Relaxed structures from a DFT study of these cases:
- the reaction H2 → H* + H* on bare Mo(110)
- H2 adsorbed on bare Mo(110)

They can include metastable forms and reference structures, such as a clean host or a free molecule. Learned potentials proposed many of the starting structures, and made any amorphous part.

A slab (H2Mo64), relaxed in r2SCAN+rVV10 with the first 32 atoms held:
66
Lattice="10.8912 0 0 -3.6304 10.2683 0 0 0 22.5" pbc="T T F"
Mo 0.908 1.284 6
Mo 3.63 1.284 6
Mo 6.353 1.284 6
Mo 9.076 1.284 6
Mo 0 3.851 6
Mo 2.723 3.851 6
Mo 5.446 3.851 6
Mo 8.168 3.851 6
Mo -0.908 6.418 6
Mo 1.815 6.418 6
Mo 4.538 6.418 6
Mo 7.261 6.418 6
Mo -1.815 8.985 6
Mo 0.908 8.985 6
Mo 3.63 8.985 6
Mo 6.353 8.985 6
Mo 0 0 8.223
Mo 2.723 0 8.223
Mo 5.446 0 8.223
Mo 8.168 0 8.223
Mo -0.908 2.567 8.223
Mo 1.815 2.567 8.223
Mo 4.538 2.567 8.223
Mo 7.261 2.567 8.223
Mo -1.815 5.134 8.223
Mo 0.908 5.134 8.223
Mo 3.63 5.134 8.223
Mo 6.353 5.134 8.223
Mo -2.723 7.701 8.223
Mo 0 7.701 8.223
Mo 2.723 7.701 8.223
Mo 5.446 7.701 8.223
Mo 2.718 3.843 10.439
Mo 4.542 6.426 10.439
Mo 0.909 1.285 10.46
Mo 3.635 1.28 10.458
Mo 6.353 1.283 10.452
Mo 9.077 1.283 10.458
Mo -0.004 3.853 10.457
Mo 5.44 3.854 10.458
Mo 8.168 3.85 10.451
Mo -0.907 6.417 10.451
Mo 1.821 6.414 10.458
Mo 7.265 6.415 10.458
Mo -1.816 8.985 10.458
Mo 0.908 8.985 10.452
Mo 3.626 8.988 10.457
Mo 6.352 8.983 10.46
Mo 0 0 12.593
Mo 2.724 0 12.588
Mo 5.446 -0.001 12.593
Mo 8.167 0.001 12.589
Mo -0.908 2.567 12.59
Mo 1.812 2.565 12.575
Mo 4.549 2.556 12.589
Mo 7.266 2.564 12.583
Mo -1.815 5.133 12.593
Mo 0.89 5.138 12.586
Mo 6.37 5.13 12.586
Mo -2.722 7.701 12.588
Mo -0.005 7.704 12.583
Mo 2.713 7.711 12.591
Mo 5.447 7.704 12.575
Mo 3.629 5.134 12.651
H 3.959 4.841 14.484
H 3.308 5.416 14.487

A slab (H2Mo64), relaxed in r2SCAN+rVV10 with the first 32 atoms held:
66
Lattice="10.8912 0 0 -3.6304 10.2683 0 0 0 22.5" pbc="T T F"
Mo 0.908 1.284 6
Mo 3.63 1.284 6
Mo 6.353 1.284 6
Mo 9.076 1.284 6
Mo 0 3.851 6
Mo 2.723 3.851 6
Mo 5.446 3.851 6
Mo 8.168 3.851 6
Mo -0.908 6.418 6
Mo 1.815 6.418 6
Mo 4.538 6.418 6
Mo 7.261 6.418 6
Mo -1.815 8.985 6
Mo 0.908 8.985 6
Mo 3.63 8.985 6
Mo 6.353 8.985 6
Mo 0 0 8.223
Mo 2.723 0 8.223
Mo 5.446 0 8.223
Mo 8.168 0 8.223
Mo -0.908 2.567 8.223
Mo 1.815 2.567 8.223
Mo 4.538 2.567 8.223
Mo 7.261 2.567 8.223
Mo -1.815 5.134 8.223
Mo 0.908 5.134 8.223
Mo 3.63 5.134 8.223
Mo 6.353 5.134 8.223
Mo -2.723 7.701 8.223
Mo 0 7.701 8.223
Mo 2.723 7.701 8.223
Mo 5.446 7.701 8.223
Mo 6.367 1.274 10.439
Mo 8.169 3.85 10.449
Mo -0.921 6.427 10.438
Mo 0.908 8.984 10.449
Mo 0.908 1.284 10.462
Mo 3.635 1.278 10.452
Mo 9.082 1.282 10.456
Mo 5.452 3.848 10.452
Mo -0.006 3.853 10.452
Mo 2.723 3.85 10.469
Mo 1.811 6.423 10.452
Mo 4.538 6.417 10.462
Mo 7.256 6.418 10.456
Mo -1.818 8.989 10.456
Mo 3.634 8.98 10.456
Mo 6.353 8.984 10.459
Mo 0.009 0.012 12.591
Mo 2.734 0.011 12.582
Mo 4.599 2.524 12.584
Mo -0.901 2.581 12.582
Mo 1.832 2.589 12.643
Mo 7.264 2.565 12.586
Mo 3.614 5.11 12.644
Mo 6.347 5.12 12.582
Mo 9.074 5.135 12.587
Mo 0.848 5.176 12.584
Mo -0.002 7.703 12.586
Mo 2.712 7.69 12.582
Mo 5.437 7.688 12.591
Mo 8.161 7.706 12.585
Mo 1.818 10.266 12.586
Mo 4.547 10.262 12.585
H 3.474 3.324 13.789
H 1.976 4.381 13.789

A slab (H2Mo64), relaxed in r2SCAN+rVV10 with the first 32 atoms held:
66
Lattice="10.8912 0 0 -3.6304 10.2683 0 0 0 22.5" pbc="T T F"
Mo 0.908 1.284 6
Mo 3.63 1.284 6
Mo 6.353 1.284 6
Mo 9.076 1.284 6
Mo 0 3.851 6
Mo 2.723 3.851 6
Mo 5.446 3.851 6
Mo 8.168 3.851 6
Mo -0.908 6.418 6
Mo 1.815 6.418 6
Mo 4.538 6.418 6
Mo 7.261 6.418 6
Mo -1.815 8.985 6
Mo 0.908 8.985 6
Mo 3.63 8.985 6
Mo 6.353 8.985 6
Mo 0 0 8.223
Mo 2.723 0 8.223
Mo 5.446 0 8.223
Mo 8.168 0 8.223
Mo -0.908 2.567 8.223
Mo 1.815 2.567 8.223
Mo 4.538 2.567 8.223
Mo 7.261 2.567 8.223
Mo -1.815 5.134 8.223
Mo 0.908 5.134 8.223
Mo 3.63 5.134 8.223
Mo 6.353 5.134 8.223
Mo -2.723 7.701 8.223
Mo 0 7.701 8.223
Mo 2.723 7.701 8.223
Mo 5.446 7.701 8.223
Mo 0.908 1.283 10.454
Mo 3.63 1.283 10.454
Mo 6.353 1.284 10.455
Mo 9.075 1.282 10.456
Mo 8.169 3.85 10.455
Mo 0 3.851 10.455
Mo 2.724 3.851 10.454
Mo 5.446 3.851 10.454
Mo -0.908 6.417 10.454
Mo 1.816 6.418 10.456
Mo 4.538 6.418 10.454
Mo 7.261 6.418 10.454
Mo -1.815 8.985 10.454
Mo 0.907 8.983 10.454
Mo 3.629 8.985 10.455
Mo 6.353 8.984 10.455
Mo 2.722 -0.001 12.585
Mo 5.445 0.002 12.587
Mo 8.168 0 12.585
Mo -0.907 2.566 12.586
Mo 1.816 2.567 12.586
Mo 4.537 2.564 12.586
Mo 7.26 2.567 12.586
Mo -1.815 5.133 12.587
Mo 0.908 5.133 12.586
Mo 3.631 5.133 12.584
Mo 6.355 5.133 12.584
Mo -2.722 7.701 12.587
Mo -0.001 7.7 12.585
Mo 2.723 7.701 12.59
Mo 5.448 7.701 12.584
Mo -3.629 10.267 12.585
H 3.224 8.399 15.83
H 3.094 8.075 16.488

A slab (H2Mo64), relaxed in r2SCAN+rVV10 with the first 32 atoms held:
66
Lattice="10.8912 0 0 -3.6304 10.2683 0 0 0 22.5" pbc="T T F"
Mo 0.908 1.284 6
Mo 3.63 1.284 6
Mo 6.353 1.284 6
Mo 9.076 1.284 6
Mo 0 3.851 6
Mo 2.723 3.851 6
Mo 5.446 3.851 6
Mo 8.168 3.851 6
Mo -0.908 6.418 6
Mo 1.815 6.418 6
Mo 4.538 6.418 6
Mo 7.261 6.418 6
Mo -1.815 8.985 6
Mo 0.908 8.985 6
Mo 3.63 8.985 6
Mo 6.353 8.985 6
Mo 0 0 8.223
Mo 2.723 0 8.223
Mo 5.446 0 8.223
Mo 8.168 0 8.223
Mo -0.908 2.567 8.223
Mo 1.815 2.567 8.223
Mo 4.538 2.567 8.223
Mo 7.261 2.567 8.223
Mo -1.815 5.134 8.223
Mo 0.908 5.134 8.223
Mo 3.63 5.134 8.223
Mo 6.353 5.134 8.223
Mo -2.723 7.701 8.223
Mo 0 7.701 8.223
Mo 2.723 7.701 8.223
Mo 5.446 7.701 8.223
Mo 3.631 1.271 10.443
Mo 6.356 1.28 10.449
Mo 3.628 8.988 10.449
Mo 6.353 8.997 10.443
Mo 0.911 1.286 10.454
Mo 9.076 1.285 10.45
Mo 8.171 3.848 10.453
Mo 0.001 3.852 10.453
Mo 2.721 3.853 10.462
Mo 5.45 3.85 10.458
Mo -0.909 6.417 10.453
Mo 1.813 6.42 10.453
Mo 4.534 6.418 10.458
Mo 7.262 6.415 10.462
Mo -1.819 8.982 10.454
Mo 0.908 8.983 10.451
Mo 2.725 0.003 12.578
Mo 5.446 0.005 12.594
Mo 4.557 2.529 12.587
Mo -0.897 2.564 12.591
Mo 1.811 2.584 12.584
Mo 7.295 2.551 12.583
Mo 0.911 5.138 12.591
Mo 3.609 5.149 12.639
Mo 6.374 5.119 12.638
Mo 9.072 5.13 12.591
Mo -0.011 7.705 12.592
Mo 2.688 7.716 12.583
Mo 5.427 7.74 12.588
Mo 8.172 7.684 12.583
Mo 4.538 10.263 12.594
Mo 7.258 10.264 12.578
H 4.897 4.1 13.662
H 5.086 6.168 13.662

A slab (H2Mo64), relaxed in r2SCAN+rVV10 with the first 32 atoms held:
66
Lattice="10.8912 0 0 -3.6304 10.2683 0 0 0 22.5" pbc="T T F"
Mo 0.908 1.284 6
Mo 3.63 1.284 6
Mo 6.353 1.284 6
Mo 9.076 1.284 6
Mo 0 3.851 6
Mo 2.723 3.851 6
Mo 5.446 3.851 6
Mo 8.168 3.851 6
Mo -0.908 6.418 6
Mo 1.815 6.418 6
Mo 4.538 6.418 6
Mo 7.261 6.418 6
Mo -1.815 8.985 6
Mo 0.908 8.985 6
Mo 3.63 8.985 6
Mo 6.353 8.985 6
Mo 0 0 8.223
Mo 2.723 0 8.223
Mo 5.446 0 8.223
Mo 8.168 0 8.223
Mo -0.908 2.567 8.223
Mo 1.815 2.567 8.223
Mo 4.538 2.567 8.223
Mo 7.261 2.567 8.223
Mo -1.815 5.134 8.223
Mo 0.908 5.134 8.223
Mo 3.63 5.134 8.223
Mo 6.353 5.134 8.223
Mo -2.723 7.701 8.223
Mo 0 7.701 8.223
Mo 2.723 7.701 8.223
Mo 5.446 7.701 8.223
Mo 2.717 3.844 10.438
Mo 4.544 6.424 10.44
Mo 0.909 1.285 10.46
Mo 3.634 1.281 10.457
Mo 6.354 1.284 10.452
Mo 9.077 1.283 10.458
Mo -0.005 3.853 10.458
Mo 5.44 3.855 10.458
Mo 8.169 3.851 10.452
Mo -0.908 6.417 10.452
Mo 1.82 6.413 10.457
Mo 7.266 6.415 10.458
Mo -1.816 8.985 10.457
Mo 0.908 8.984 10.451
Mo 3.627 8.988 10.457
Mo 6.352 8.983 10.46
Mo 5.446 0 12.593
Mo 8.169 0 12.59
Mo 10.89 -0.001 12.593
Mo -0.909 2.569 12.589
Mo 1.815 2.564 12.575
Mo 4.547 2.553 12.586
Mo 7.266 2.563 12.583
Mo -1.814 5.134 12.594
Mo 0.895 5.142 12.59
Mo 6.368 5.127 12.591
Mo -2.722 7.7 12.588
Mo -0.003 7.705 12.584
Mo 2.714 7.718 12.585
Mo 5.445 7.705 12.575
Mo -0.907 10.267 12.588
Mo 3.631 5.134 12.651
H 4.004 4.946 14.489
H 3.226 5.33 14.483

A slab (H2Mo64), relaxed in r2SCAN+rVV10 with the first 32 atoms held:
66
Lattice="10.8912 0 0 -3.6304 10.2683 0 0 0 22.5" pbc="T T F"
Mo 0.908 1.284 6
Mo 3.63 1.284 6
Mo 6.353 1.284 6
Mo 9.076 1.284 6
Mo 0 3.851 6
Mo 2.723 3.851 6
Mo 5.446 3.851 6
Mo 8.168 3.851 6
Mo -0.908 6.418 6
Mo 1.815 6.418 6
Mo 4.538 6.418 6
Mo 7.261 6.418 6
Mo -1.815 8.985 6
Mo 0.908 8.985 6
Mo 3.63 8.985 6
Mo 6.353 8.985 6
Mo 0 0 8.223
Mo 2.723 0 8.223
Mo 5.446 0 8.223
Mo 8.168 0 8.223
Mo -0.908 2.567 8.223
Mo 1.815 2.567 8.223
Mo 4.538 2.567 8.223
Mo 7.261 2.567 8.223
Mo -1.815 5.134 8.223
Mo 0.908 5.134 8.223
Mo 3.63 5.134 8.223
Mo 6.353 5.134 8.223
Mo -2.723 7.701 8.223
Mo 0 7.701 8.223
Mo 2.723 7.701 8.223
Mo 5.446 7.701 8.223
Mo 6.351 1.287 10.449
Mo 9.076 1.297 10.442
Mo 2.723 3.838 10.443
Mo 5.448 3.847 10.449
Mo 8.167 3.853 10.45
Mo 0.904 1.281 10.454
Mo 3.631 1.281 10.45
Mo 0.003 3.854 10.453
Mo -0.907 6.419 10.452
Mo 1.814 6.42 10.462
Mo 4.542 6.418 10.459
Mo 7.262 6.417 10.454
Mo -1.816 8.984 10.452
Mo 0.906 8.986 10.454
Mo 3.625 8.984 10.459
Mo 6.354 8.983 10.461
Mo 2.712 0.002 12.591
Mo 5.412 0.015 12.585
Mo 8.15 0.038 12.589
Mo 1.816 2.571 12.576
Mo 4.539 2.57 12.594
Mo 7.26 2.563 12.594
Mo 9.982 2.564 12.576
Mo -1.806 5.132 12.59
Mo 3.648 5.094 12.589
Mo 6.386 5.119 12.585
Mo 0.905 5.153 12.583
Mo 0.002 7.705 12.588
Mo 2.702 7.714 12.638
Mo 5.463 7.685 12.639
Mo 8.163 7.697 12.589
Mo 7.263 10.25 12.583
H 3.993 6.663 13.665
H 4.172 8.738 13.662

A slab (H2Mo64), relaxed in r2SCAN+rVV10 with the first 32 atoms held:
66
Lattice="10.8912 0 0 -3.6304 10.2683 0 0 0 22.5" pbc="T T F"
Mo 0.908 1.284 6
Mo 3.63 1.284 6
Mo 6.353 1.284 6
Mo 9.076 1.284 6
Mo 0 3.851 6
Mo 2.723 3.851 6
Mo 5.446 3.851 6
Mo 8.168 3.851 6
Mo -0.908 6.418 6
Mo 1.815 6.418 6
Mo 4.538 6.418 6
Mo 7.261 6.418 6
Mo -1.815 8.985 6
Mo 0.908 8.985 6
Mo 3.63 8.985 6
Mo 6.353 8.985 6
Mo 0 0 8.223
Mo 2.723 0 8.223
Mo 5.446 0 8.223
Mo 8.168 0 8.223
Mo -0.908 2.567 8.223
Mo 1.815 2.567 8.223
Mo 4.538 2.567 8.223
Mo 7.261 2.567 8.223
Mo -1.815 5.134 8.223
Mo 0.908 5.134 8.223
Mo 3.63 5.134 8.223
Mo 6.353 5.134 8.223
Mo -2.723 7.701 8.223
Mo 0 7.701 8.223
Mo 2.723 7.701 8.223
Mo 5.446 7.701 8.223
Mo 1.813 6.421 10.449
Mo 3.633 8.982 10.448
Mo 0.904 1.285 10.452
Mo 3.63 1.278 10.452
Mo 6.354 1.278 10.456
Mo 9.077 1.281 10.451
Mo 8.17 3.849 10.453
Mo -0.001 3.853 10.451
Mo 2.72 3.856 10.456
Mo 5.446 3.856 10.451
Mo -0.909 6.419 10.453
Mo 4.535 6.418 10.456
Mo 7.269 6.419 10.453
Mo -1.823 8.986 10.453
Mo 0.91 8.984 10.457
Mo 6.353 8.984 10.454
Mo 0.012 0.005 12.59
Mo 2.715 0.026 12.601
Mo 7.295 2.535 12.58
Mo -0.907 2.568 12.594
Mo 1.781 2.6 12.579
Mo 4.537 2.568 12.633
Mo 0.903 5.142 12.592
Mo 3.606 5.139 12.603
Mo 6.36 5.108 12.6
Mo 9.062 5.129 12.591
Mo -2.723 7.7 12.579
Mo 0.01 7.698 12.581
Mo 2.722 7.702 12.59
Mo 5.435 7.704 12.579
Mo 1.839 10.264 12.603
Mo 4.544 10.261 12.592
H 4.184 0.899 13.718
H 4.891 4.236 13.719
